Relaxed point defects in Y2Ba4Cu6O13 (Pmmm)

Each is one defect in a periodic cell, named by the atoms that it adds and removes. Nearby atoms may have rearranged, and its site needn't be the most stable one. Unless it was free, the lattice is the bulk crystal's, which may come from another functional.

One interstitial O atom (Ba8Cu12O27Y4), relaxed in r2SCAN with the lattice free:
51
Lattice="-7.6463 0 0 0 -7.7643 0 0 0 11.7162" pbc="T T T"
O -7.645 -7.746 1.844
O -7.645 -3.904 1.844
O -3.822 -3.736 1.775
O -3.822 -0.15 1.775
Ba -5.736 -5.825 2.138
Ba -1.908 -5.825 2.138
Ba -5.794 -1.943 2.213
Ba -1.851 -1.943 2.213
Cu -7.645 -7.757 4.191
Cu -7.645 -3.893 4.19
Cu -3.822 -3.881 4.189
Cu -3.822 -0.005 4.189
O -7.645 -5.825 4.421
O -3.822 -5.825 4.404
O -5.734 -3.884 4.425
O -1.91 -3.884 4.425
O -7.645 -1.943 4.414
O -3.822 -1.943 4.428
O -5.735 -0.002 4.425
O -1.91 -0.002 4.425
Y -5.728 -5.825 5.848
Y -1.916 -5.825 5.848
Y -5.726 -1.943 5.848
Y -1.918 -1.943 5.848
O -7.645 -5.825 7.276
O -3.822 -5.825 7.292
O -5.734 -3.884 7.271
O -1.91 -3.884 7.271
O -7.645 -1.943 7.282
O -3.822 -1.943 7.268
O -5.735 -0.002 7.271
O -1.91 -0.002 7.271
Cu -7.645 -7.757 7.506
Cu -7.645 -3.893 7.506
Cu -3.822 -3.881 7.507
Cu -3.822 -0.005 7.507
Ba -5.794 -1.943 9.483
Ba -1.851 -1.943 9.483
Ba -5.736 -5.825 9.559
Ba -1.908 -5.825 9.559
O -7.645 -7.746 9.853
O -7.645 -3.904 9.853
O -3.822 -3.736 9.922
O -3.822 -0.15 9.921
Cu -7.645 -7.761 11.706
Cu -3.822 -7.693 11.706
O -7.645 -5.825 11.706
O -3.822 -5.825 11.706
Cu -3.822 -3.957 11.706
Cu -7.645 -3.89 11.706
O -7.645 -1.943 11.706
